Relaxed structures from a DFT study of these cases:
- an In vacancy with added 2 H near the interface of amorphous Al2O3 on amorphous In3GaZn2O8
- an In vacancy near the interface of amorphous Al2O3 on amorphous In3GaZn2O8

They can include metastable forms and reference structures, such as a clean host or a free molecule. Learned potentials proposed many of the starting structures, and made any amorphous part.

A periodic cell (Al52Ga10H2In29O158Zn20, charge +1), relaxed in r2SCAN:
271
Lattice="11 0 0 0 11 0 0 0 26.1985" pbc="T T T"
O 0.366 10.133 0.209
In 8.311 3.503 0.303
O 7.527 9.448 0.259
In 2.547 3.764 0.607
O 5.588 7.112 0.628
Zn 6.884 0.2 0.829
Zn 3.557 0.394 0.779
O 9.269 5.178 1.004
Ga 5.741 5.224 1.063
In 3.511 7.467 1.108
In 9.405 9.17 1.088
O 5.965 3.181 1.164
O 1.361 7.783 1.189
O 3.86 5.215 1.439
In 0.117 6.08 1.423
Zn 0.053 2.507 1.571
O 9.187 2.271 1.707
O 3.291 9.719 1.743
O 3.298 2.083 1.938
Zn 1.352 9.759 1.952
O 1.052 4.019 2.3
O 9.444 7.527 2.411
O 5.842 0.145 2.477
O 0.874 0.858 2.549
O 8.84 10.58 2.56
Zn 8.462 5.762 2.667
In 5.324 2.162 2.827
O 6.538 5.617 2.79
O 3.972 7.297 3.181
Zn 4.084 5.199 3.426
Ga 10.329 0.18 3.451
Ga 2.325 1.607 3.487
Zn 8.854 2.811 3.495
O 0.585 6.561 3.637
O 0.225 9.507 3.624
In 4.292 9.525 3.571
O 7.167 2.039 3.97
O 9.438 4.566 4.032
Ga 10.204 7.781 4.101
In 7.264 10.752 4.134
O 3.546 0.442 4.302
O 4.7 3.561 4.266
In 0.648 4.481 4.337
Zn 2.339 7.168 4.295
O 6.15 8.979 4.253
In 6.38 6.925 4.541
O 10.073 1.589 4.573
O 1.774 2.623 4.936
O 2.645 5.329 4.859
O 8.529 7.176 5.004
O 2.923 8.795 5.21
Zn 1.157 9.568 5.357
O 8.852 10.235 5.537
In 6.319 2.952 5.657
O 6.833 5.067 5.806
O 10.849 8.152 5.902
O 6.33 0.564 5.973
In 8.956 5.095 6.044
Zn 4.285 0.58 6.074
In 3.175 3.926 6.217
O 5.047 6.979 6.184
In 9.2 1.108 6.396
O 0.104 4.887 6.354
Zn 1.175 1.647 6.565
O 4.552 2.425 6.707
O 8.151 2.999 6.78
In 8.874 8.469 6.773
O 1.234 10.716 6.869
Zn 0.396 6.635 7.074
In 3.871 8.339 7.098
Zn 5.765 5.635 7.346
O 10.595 1.946 7.641
O 9.349 6.506 7.656
O 4.335 10.351 7.664
O 2.143 2.872 7.776
O 1.81 7.841 7.904
O 7.162 8.812 7.882
In 6.438 10.8 7.924
O 4.179 4.771 8.139
Ga 1.003 9.553 8.239
O 8.4 0.489 8.324
In 8.012 2.555 8.836
In 4.053 2.66 8.784
O 10.233 9.257 8.8
O 6.058 1.813 9.029
In 0.445 3.15 9.091
O 6.568 5.803 9.142
Zn 8.636 5.632 9.216
O 4.452 8.061 9.223
O 9.393 3.899 9.671
In 6.589 7.91 9.675
Zn 2.209 7.587 9.875
O 1.841 9.75 9.9
In 9.538 0.068 10.01
O 3.469 1.075 10.011
In 3.995 10.064 9.956
In 4.628 5.54 10.168
O 6.221 10.042 10.218
Ga 10.145 8.123 10.343
O 10.959 1.472 10.425
O 1.898 3.862 10.391
O 8.53 7.235 10.386
O 0.438 6.898 10.534
Zn 1.684 0.655 10.685
H 6.773 10.648 10.735
O 4.669 3.492 10.77
O 8.04 1.559 10.886
Zn 6.06 2.095 11.042
O 3.086 6.484 11.127
O 9.875 9.606 11.473
O 6.064 6.696 11.644
Ga 3.053 3.053 11.708
In 9.363 2.818 11.872
In 1.359 5.429 11.851
Zn 8.041 6.296 12.062
O 3.849 9.797 12.112
O 2.231 1.527 12.352
O 10.955 3.9 12.422
O 8.068 4.467 12.53
O 5.457 1.596 12.815
O 2.974 4.369 12.939
O 5.521 7.067 12.981
Zn 5.045 10.81 13.045
O 8.472 7.854 13.187
O 10.1 1.371 13.336
Ga 9.852 9.117 13.272
Zn 3.921 5.887 13.512
Ga 0.944 1.467 13.642
O 0.511 8.445 13.629
In 2.454 9.32 13.551
O 0.754 5.726 13.928
Al 0.018 4.198 14.155
O 2.859 7.388 14.152
Al 7.758 4.304 14.266
Ga 5.872 2.443 14.377
O 5.845 4.277 14.442
H 7.264 10.451 14.351
O 7.729 2.493 14.491
In 6.939 7.926 14.514
O 1.423 10.919 14.486
O 6.335 10.244 14.576
O 0.919 2.861 14.832
O 9.307 10.037 14.793
Al 0.915 7.156 14.853
O 9.488 4.497 14.994
In 9.216 1.183 15.263
O 7.456 5.859 15.284
O 10.208 7.315 15.696
O 3.082 9.339 15.695
O 3.879 5.695 15.8
O 5.21 1.534 15.883
Al 5.632 5.474 15.926
O 5.495 7.469 15.902
Al 9.116 5.97 16.004
Al 3.491 7.542 15.959
Al 9.683 8.961 16.217
Al 1.807 10.464 16.209
Al 6.107 0.019 16.321
O 1.775 6.824 16.369
O 2.905 3.425 16.486
O 7.986 8.425 16.503
Al 1.223 2.612 16.626
O 7.766 0.429 16.728
Al 2.349 5.119 16.685
O 10.357 2.033 16.794
O 1.987 1.048 16.889
O 0.236 9.692 16.877
Al 4.447 2.81 17.002
O 0.554 4.286 17.106
O 5.699 4.109 17.155
O 5.456 9.736 17.297
Al 6.487 8.089 17.445
Al 9.759 3.565 17.499
O 8.902 5.147 17.531
O 7.992 2.901 17.851
O 3.815 7.706 17.864
O 6.662 6.337 18.012
Al 7.21 4.527 18.099
O 2.563 10.181 18.222
Al 7.871 1.228 18.335
Al 4.074 9.355 18.34
O 4.173 1.896 18.45
O 2.516 5.259 18.461
Al 0.783 9.573 18.631
Al 2.478 1.038 18.723
O 1.382 2.527 18.786
Al 2.649 6.922 18.935
O 6.431 0.546 19.139
Al 1.079 4.352 19.098
O 1.276 7.97 19.174
O 6.787 8.527 19.196
O 10.15 3.464 19.28
O 10.109 9.066 19.269
O 9.281 0.855 19.354
O 0.756 0.169 19.544
Al 10.847 1.817 19.546
O -0.001 5.718 19.528
Al 7.193 6.814 19.7
O 7.484 4.699 19.896
Al 10.632 7.421 19.945
Al 5.022 1.481 19.968
Al 9.389 5.023 20.052
O 8.89 6.802 20.105
O 4.513 9.343 20.13
Al 6.362 9.951 20.278
Al 9.448 10.33 20.264
O 3.298 0.831 20.431
O 3.404 6.774 20.53
O 5.859 2.805 20.934
O 1.834 4.272 20.884
O 5.905 6.376 20.869
O 7.944 10.182 21.079
O 0.422 1.877 21.277
Al 6.1 4.624 21.288
Al 4.798 7.743 21.276
Al 0.935 0.164 21.449
O 5.539 0.33 21.397
Al 3.756 10.422 21.511
Al 2.933 5.471 21.609
O 2.038 9.79 21.563
O 0.126 7.415 21.66
O 10.386 10.392 21.742
O 9.752 4.66 21.759
O 6.156 8.745 21.947
Al 1.373 3.065 22.084
O 4.348 4.554 22.19
Al 6.411 1.676 22.26
Al 1.684 8.132 22.4
Al 0.143 5.746 22.567
O 3.628 8.284 22.576
O 8.105 2.131 22.692
Al 7.552 9.484 22.651
O 7.135 4.761 22.816
O 1.925 6.304 22.786
Al 8.691 3.857 22.914
O 2.768 2.374 22.98
O 0.697 4.052 23.315
O 3.943 10.875 23.33
Al 10.461 9.981 23.443
O 0.978 0.403 23.454
Al 4.119 3.386 23.507
O 8.989 8.852 23.482
O 7.013 10.966 23.631
O 5.556 2.345 23.684
Al 2.618 0.851 23.887
O 0.745 8.79 23.884
O 10.153 5.942 24.022
O 5.009 6.399 24.081
Al 8.334 1.202 24.235
Al 6.551 5.704 24.226
Al 4.121 7.855 24.203
Al 5.363 10.734 24.386
Al 9.305 7.366 24.481
O 9.783 0.273 24.581
O 9.277 3.495 24.558
O 7.584 7.048 24.832
O 5.368 9.031 24.825
Al 10.971 4.107 24.902
O 3.999 3.391 25.291
Al 0.47 0.708 25.355
O 2.813 8.036 25.359
O 2.3 0.75 25.576
Al 5.664 2.576 25.603
O 6.573 4.553 25.574
Al 1.02 8.443 25.649
O 7.426 1.742 25.659
O 5.155 0.733 25.847
O 0.355 2.457 25.812
Al 6.553 8.148 25.815
O 10.251 7.84 25.884
O 1.049 5.032 25.991

A periodic cell (Al52Ga10H2In29O158Zn20, charge +2, net moment 1 μB), relaxed in r2SCAN:
271
Lattice="11 0 0 0 11 0 0 0 26.1985" pbc="T T T"
O 7.521 9.469 0.243
O 0.347 10.131 0.207
In 8.301 3.525 0.307
In 2.53 3.789 0.599
O 5.58 7.122 0.628
Zn 3.555 0.413 0.779
Zn 6.901 0.218 0.858
O 9.234 5.206 1.014
Ga 5.724 5.234 1.064
In 3.505 7.488 1.112
In 9.393 9.186 1.071
O 5.94 3.202 1.17
O 1.355 7.79 1.198
O 3.837 5.245 1.427
In 0.085 6.104 1.409
Zn 0.034 2.552 1.572
O 9.173 2.299 1.721
O 3.26 9.738 1.736
O 3.258 2.115 1.925
Zn 1.323 9.767 1.958
O 1.02 4.067 2.302
O 9.385 7.562 2.405
O 5.804 0.174 2.474
O 0.834 0.884 2.531
O 8.781 10.616 2.526
Zn 8.42 5.796 2.673
In 5.275 2.19 2.828
O 6.497 5.634 2.803
O 3.945 7.329 3.196
Ga 10.274 0.222 3.408
Zn 4.028 5.237 3.407
Ga 2.273 1.641 3.468
Zn 8.808 2.837 3.505
O 0.516 6.607 3.641
O 0.159 9.541 3.609
In 4.25 9.563 3.562
O 7.112 2.074 3.971
O 9.382 4.594 4.045
Ga 10.132 7.824 4.096
In 7.217 10.788 4.137
O 3.514 0.488 4.268
O 4.649 3.61 4.261
In 0.58 4.533 4.335
Zn 2.272 7.218 4.264
O 6.099 9.02 4.256
In 6.302 6.96 4.524
O 10.023 1.599 4.569
O 2.581 5.38 4.832
O 1.713 2.657 4.917
O 8.455 7.195 4.992
O 2.825 8.853 5.193
Zn 1.055 9.62 5.359
O 8.794 10.249 5.526
In 6.281 3.002 5.657
O 6.762 5.124 5.853
O 10.751 8.198 5.912
Zn 4.285 0.594 6.017
O 6.311 0.596 6.002
In 3.134 3.94 6.128
In 8.892 5.122 6.058
O 4.997 7.074 6.198
In 9.164 1.109 6.397
O 0.035 4.945 6.366
Zn 1.103 1.711 6.561
O 4.492 2.441 6.643
O 8.111 3.035 6.745
In 8.754 8.486 6.746
O 1.04 10.773 6.877
Zn 0.306 6.686 7.072
In 3.748 8.39 7.076
Zn 5.752 5.78 7.379
O 10.512 2.108 7.592
O 4.234 10.418 7.621
O 9.219 6.55 7.687
O 2.098 2.949 7.757
O 1.686 7.882 7.92
O 7.079 8.875 7.884
O 4.156 4.805 8.038
In 6.399 10.883 7.989
Ga 0.865 9.58 8.234
O 8.397 0.53 8.342
In 4.05 2.703 8.683
In 8.069 2.612 8.803
O 6.054 1.934 8.934
O 10.137 9.305 8.906
In 0.387 3.257 9.049
O 4.225 8.09 9.225
Zn 8.48 5.765 9.284
O 6.384 6.03 9.294
O 9.341 4.043 9.669
In 6.43 8.155 9.711
O 1.8 9.838 9.85
In 3.917 10.233 9.801
Zn 2.213 7.657 9.899
O 3.286 1.27 10.022
In 4.423 5.511 10.017
In 9.367 0.085 10.141
O 5.992 10.265 10.155
O 10.81 1.565 10.38
O 1.837 3.912 10.423
Ga 10.098 8.165 10.412
O 8.427 7.347 10.511
Zn 1.451 0.644 10.591
O 0.442 6.99 10.631
O 4.618 3.516 10.716
O 8.034 1.666 10.858
Zn 6.021 1.872 10.903
O 3.072 6.468 11.195
Ga 3.021 2.834 11.473
O 9.969 9.64 11.599
In 9.328 2.912 11.854
In 1.343 5.457 11.872
O 5.954 8.388 11.962
Zn 8.267 6.393 12.213
O 3.638 10.164 12.157
H 3.233 0.071 12.293
O 2.134 1.399 12.296
O 10.885 4.036 12.429
O 8.035 4.577 12.504
O 5.394 1.358 12.621
Zn 5.573 10.428 12.725
O 6.216 7.367 12.777
O 2.998 4.044 13.007
O 10.077 1.414 13.335
Ga 10.058 9.108 13.378
O 8.75 7.763 13.455
In 2.625 9.057 13.646
Ga 0.9 1.306 13.659
H 2.499 3.613 13.735
O 0.673 8.241 13.732
Zn 4.188 5.419 13.917
Ga 5.816 2.309 14.118
O 5.722 4.16 14.088
O 0.973 5.597 14.053
O 3.665 7.295 14.052
Al 0.003 4.153 14.176
Al 7.599 4.304 14.207
O 7.665 2.497 14.383
O 1.454 10.761 14.438
O 6.291 10.169 14.508
O 1.067 2.836 14.697
In 7.148 8.264 14.682
O 9.454 4.503 14.933
O 9.515 9.982 14.9
Al 0.749 7.006 15.019
In 9.094 1.129 15.204
O 7.358 5.781 15.329
O 5.22 1.541 15.74
O 3.126 9.255 15.692
O 10.198 7.215 15.874
Al 3.704 7.535 15.941
O 4.107 5.691 16.007
Al 9.035 5.883 16.004
O 5.657 7.606 16.019
Al 6.079 10.977 16.102
O 1.96 6.81 16.239
Al 1.869 10.417 16.191
O 2.986 3.434 16.388
Al 5.825 5.771 16.445
Al 9.795 8.944 16.355
Al 1.287 2.596 16.537
O 10.406 2.037 16.622
O 7.72 0.396 16.67
Al 2.449 5.111 16.7
O 8.099 8.483 16.654
O 2.05 1.033 16.81
Al 4.549 2.796 16.903
O 0.359 9.629 16.916
O 0.619 4.272 17.016
O 5.823 4.065 17.168
O 5.506 9.826 17.332
Al 9.825 3.496 17.461
O 8.904 5.051 17.528
Al 6.56 8.252 17.524
O 8.088 2.78 17.861
O 3.894 7.715 17.893
O 6.665 6.335 17.988
Al 7.302 4.34 18.151
O 2.629 10.191 18.192
Al 7.894 1.111 18.303
O 4.256 1.9 18.376
Al 4.136 9.377 18.363
O 2.551 5.26 18.458
Al 2.56 1.048 18.667
O 1.433 2.508 18.726
Al 0.876 9.563 18.662
Al 2.733 6.918 18.959
Al 1.128 4.324 19.1
O 6.49 0.516 19.196
O 10.221 3.429 19.241
O 1.344 7.944 19.169
O 10.167 9.04 19.244
O 9.345 0.78 19.291
O 6.831 8.512 19.26
O 0.823 0.155 19.54
Al 10.902 1.774 19.524
O 0.039 5.693 19.484
Al 7.225 6.77 19.703
Al 5.077 1.482 19.933
O 7.523 4.678 19.894
Al 10.681 7.394 19.92
Al 9.441 4.998 20.029
O 8.932 6.772 20.048
O 4.55 9.337 20.152
Al 6.39 9.952 20.338
Al 9.479 10.284 20.259
O 3.368 0.839 20.369
O 3.456 6.748 20.55
O 5.883 2.808 20.924
O 1.863 4.255 20.875
O 5.941 6.362 20.87
O 7.986 10.172 21.106
O 0.45 1.866 21.253
Al 6.103 4.613 21.316
Al 4.832 7.734 21.313
O 5.559 0.335 21.417
Al 0.957 0.155 21.453
Al 3.792 10.453 21.5
Al 2.949 5.459 21.627
O 0.156 7.402 21.636
O 2.081 9.8 21.553
O 9.781 4.642 21.735
O 10.423 10.36 21.727
O 6.183 8.746 21.974
Al 1.383 3.056 22.082
O 4.364 4.542 22.2
Al 6.425 1.683 22.267
Al 1.708 8.132 22.404
Al 0.153 5.746 22.568
O 3.635 8.267 22.586
O 8.118 2.141 22.692
Al 7.575 9.493 22.686
O 7.157 4.768 22.82
O 1.931 6.292 22.789
Al 8.713 3.866 22.913
O 2.775 2.361 22.973
O 0.702 4.044 23.31
O 3.956 10.877 23.329
O 0.983 0.398 23.439
Al 10.48 9.988 23.442
Al 4.121 3.374 23.514
O 9.013 8.858 23.498
O 7.027 10.976 23.649
O 5.566 2.352 23.687
Al 2.621 0.838 23.887
O 0.759 8.787 23.88
O 10.127 5.936 23.991
O 5.023 6.407 24.062
Al 8.344 1.226 24.247
Al 6.561 5.711 24.229
Al 4.127 7.855 24.215
Al 5.372 10.743 24.396
Al 9.307 7.364 24.485
O 9.794 0.288 24.574
O 9.284 3.484 24.56
O 7.585 7.059 24.838
O 5.364 9.038 24.832
Al 10.978 4.082 24.9
O 3.99 3.393 25.291
Al 0.469 0.708 25.365
O 2.811 8.03 25.363
O 2.292 0.73 25.572
Al 5.66 2.583 25.611
O 6.568 4.56 25.576
O 7.427 1.757 25.672
Al 1.022 8.44 25.651
O 0.367 2.458 25.817
Al 6.552 8.159 25.82
O 5.152 0.747 25.852
O 10.261 7.823 25.889
O 1.024 5.042 25.981

A periodic cell (Al52Ga10H2In29O158Zn20, charge +1), relaxed in r2SCAN:
271
Lattice="11 0 0 0 11 0 0 0 26.1985" pbc="T T T"
O 7.526 9.488 0.248
O 0.328 10.079 0.214
In 8.252 3.534 0.385
O 5.55 7.16 0.641
In 2.547 3.776 0.653
Zn 6.937 0.25 0.847
Zn 3.582 0.378 0.789
O 9.204 5.206 1.035
Ga 5.723 5.271 1.074
In 3.473 7.482 1.123
In 9.387 9.137 1.073
O 5.956 3.213 1.177
O 1.319 7.748 1.174
O 3.842 5.242 1.443
In 0.074 6.054 1.419
Zn 0.043 2.462 1.631
O 9.174 2.275 1.73
O 3.26 9.711 1.755
O 3.275 2.076 1.939
Zn 1.324 9.732 1.966
O 1.02 4.021 2.292
O 9.42 7.527 2.409
O 5.838 0.166 2.455
O 8.816 10.571 2.544
O 0.855 0.825 2.571
Zn 8.432 5.774 2.727
In 5.306 2.169 2.835
O 6.5 5.646 2.804
O 3.917 7.306 3.193
Zn 4.083 5.233 3.442
Ga 10.292 0.141 3.475
Ga 2.313 1.582 3.497
Zn 8.836 2.784 3.535
O 0.545 6.554 3.634
O 0.201 9.48 3.627
In 4.249 9.508 3.595
O 7.134 2.031 3.994
O 9.408 4.549 4.049
Ga 10.167 7.776 4.113
O 6.122 8.977 4.226
In 7.23 10.75 4.151
O 3.561 0.445 4.3
O 4.692 3.586 4.258
In 0.622 4.485 4.34
Zn 2.288 7.172 4.316
O 10.047 1.557 4.587
In 6.359 6.935 4.578
O 2.617 5.332 4.847
O 1.75 2.623 4.918
O 8.499 7.16 4.999
O 2.869 8.806 5.225
Zn 1.099 9.562 5.386
O 8.842 10.2 5.513
In 6.295 2.969 5.676
O 6.807 5.09 5.85
O 10.797 8.142 5.912
O 6.341 0.525 6.031
Zn 4.313 0.548 6.077
In 8.939 5.063 6.077
In 3.148 3.93 6.199
O 5 7.006 6.191
O 0.087 4.903 6.347
In 9.172 1.059 6.418
Zn 1.13 1.67 6.557
O 4.516 2.413 6.659
O 8.122 2.992 6.764
In 8.824 8.448 6.796
O 1.077 10.736 6.875
Zn 0.362 6.634 7.097
In 3.8 8.34 7.129
Zn 5.775 5.727 7.391
O 10.535 2.081 7.563
O 9.303 6.485 7.676
O 4.26 10.365 7.679
O 2.128 2.879 7.771
O 1.738 7.838 7.911
O 7.112 8.776 7.897
In 6.412 10.781 8.032
O 4.186 4.764 8.091
Ga 0.929 9.543 8.241
O 8.407 0.477 8.347
In 4.071 2.667 8.726
In 8.044 2.557 8.821
O 10.181 9.255 8.861
O 6.055 1.844 8.958
In 0.42 3.115 9.097
O 6.495 5.914 9.24
O 4.288 7.994 9.236
Zn 8.561 5.69 9.275
O 9.366 3.949 9.683
In 6.508 8.066 9.787
Zn 2.318 7.604 9.923
O 1.835 9.766 9.852
In 3.974 10.143 9.948
In 9.38 0.034 10.144
O 3.347 1.219 10.076
In 4.584 5.493 10.114
O 6.083 10.15 10.189
O 10.872 1.436 10.368
O 1.865 3.811 10.427
O 8.553 7.283 10.437
Ga 10.184 8.114 10.373
O 0.533 6.953 10.595
Zn 1.529 0.518 10.694
O 4.664 3.469 10.758
O 8.045 1.62 10.863
Zn 6.022 1.774 10.934
O 3.114 6.359 11.21
Ga 3.064 2.741 11.489
O 9.992 9.583 11.57
In 9.274 2.94 11.847
In 1.366 5.383 11.812
O 6.169 7.192 11.789
O 3.705 9.823 12.045
Zn 8.043 6.43 12.143
O 2.065 1.42 12.323
O 10.869 4.026 12.411
O 8.008 4.572 12.515
O 5.367 1.31 12.65
O 5.878 8.202 12.827
Zn 5.394 10.348 12.804
O 2.969 3.983 13.027
O 10.015 1.449 13.33
Ga 9.992 9.051 13.341
H 4.463 7.627 13.449
O 8.728 7.69 13.457
In 2.492 9.306 13.546
Ga 0.832 1.374 13.636
H 2.432 3.55 13.729
O 0.66 8.293 13.716
Zn 4.134 5.267 13.964
O 0.963 5.628 14.009
O 3.679 7.281 13.96
Ga 5.814 2.262 14.124
O 5.703 4.118 14.108
Al 10.971 4.202 14.148
Al 7.571 4.304 14.21
O 7.649 2.503 14.424
O 1.338 10.848 14.492
In 7.123 8.358 14.598
O 6.28 10.28 14.56
O 1.028 2.889 14.697
O 9.464 9.972 14.854
O 9.441 4.532 14.95
Al 0.73 7.038 14.968
In 9.076 1.126 15.197
O 7.317 5.778 15.327
O 3.071 9.281 15.598
O 5.212 1.581 15.789
O 10.2 7.239 15.86
Al 3.687 7.59 15.929
O 4.085 5.732 15.976
Al 8.995 5.938 15.978
O 5.625 7.654 15.981
Al 6.077 0.03 16.147
O 1.964 6.847 16.165
Al 1.841 10.456 16.195
Al 9.772 8.963 16.318
O 2.971 3.475 16.375
Al 5.806 5.817 16.424
Al 1.266 2.631 16.517
O 10.393 2.065 16.618
O 8.084 8.48 16.621
O 7.735 0.407 16.703
Al 2.42 5.149 16.683
O 2.043 1.077 16.817
Al 4.532 2.843 16.91
O 0.323 9.666 16.911
O 0.613 4.31 17.014
O 5.787 4.122 17.18
O 5.48 9.855 17.341
Al 9.804 3.542 17.419
O 8.883 5.105 17.518
Al 6.547 8.286 17.494
O 8.067 2.829 17.842
O 3.852 7.755 17.872
O 6.633 6.389 17.971
Al 7.279 4.388 18.132
O 2.611 10.221 18.163
Al 7.891 1.164 18.308
O 4.238 1.963 18.395
O 2.531 5.305 18.442
Al 4.116 9.407 18.368
Al 2.55 1.096 18.662
O 1.426 2.55 18.738
Al 0.847 9.601 18.651
Al 2.709 6.955 18.961
Al 1.102 4.362 19.076
O 6.475 0.569 19.182
O 10.21 3.469 19.201
O 1.325 7.987 19.16
O 6.809 8.554 19.243
O 10.148 9.081 19.245
O 9.336 0.832 19.301
O 0.022 5.742 19.445
O 0.812 0.19 19.532
Al 10.892 1.819 19.516
Al 7.201 6.811 19.69
Al 5.072 1.538 19.947
O 7.498 4.727 19.876
Al 10.656 7.432 19.906
Al 9.424 5.032 19.977
O 8.911 6.808 20.032
O 4.526 9.369 20.151
Al 6.372 9.998 20.316
Al 9.464 10.328 20.253
O 3.35 0.88 20.367
O 3.424 6.783 20.556
O 1.83 4.298 20.884
O 5.921 6.402 20.87
O 5.883 2.847 20.951
O 7.966 10.217 21.087
O 0.441 1.893 21.25
Al 6.108 4.648 21.327
Al 4.812 7.772 21.318
Al 0.949 0.181 21.448
O 5.55 0.381 21.398
O 2.076 9.827 21.549
Al 3.785 10.504 21.488
Al 2.92 5.494 21.642
O 0.137 7.434 21.621
O 9.812 4.638 21.655
O 10.409 10.393 21.721
O 6.156 8.8 21.976
Al 1.351 3.092 22.084
O 4.341 4.582 22.213
Al 6.464 1.706 22.3
Al 1.684 8.155 22.398
Al 0.089 5.764 22.543
O 3.604 8.268 22.596
O 8.133 2.277 22.694
Al 7.541 9.58 22.679
O 7.155 4.851 22.835
O 1.868 6.3 22.805
O 2.742 2.406 23
Al 8.777 4.057 22.973
O 0.626 4.043 23.332
O 3.959 10.916 23.307
O 0.985 0.414 23.432
Al 10.441 10.01 23.43
Al 4.108 3.407 23.525
O 8.965 8.907 23.486
O 7.013 0.085 23.599
O 5.556 2.397 23.696
O 9.826 5.904 23.802
Al 2.619 0.855 23.885
O 0.724 8.804 23.867
O 4.975 6.431 24.093
Al 6.524 5.757 24.246
Al 4.108 7.897 24.228
Al 8.466 1.45 24.264
Al 9.223 7.387 24.439
Al 5.381 10.8 24.377
O 9.801 0.321 24.571
O 9.306 3.37 24.601
O 5.347 9.091 24.831
O 7.522 7.115 24.854
Al 0.035 3.864 24.961
O 3.973 3.4 25.309
Al 0.493 0.622 25.374
O 2.784 8.044 25.364
O 2.314 0.634 25.565
Al 5.653 2.597 25.613
O 6.559 4.6 25.588
Al 0.99 8.414 25.636
O 7.426 1.79 25.677
O 5.153 0.773 25.848
O 10.234 7.777 25.825
Al 6.514 8.209 25.84
O 0.416 2.346 25.87
O 0.981 4.965 25.974
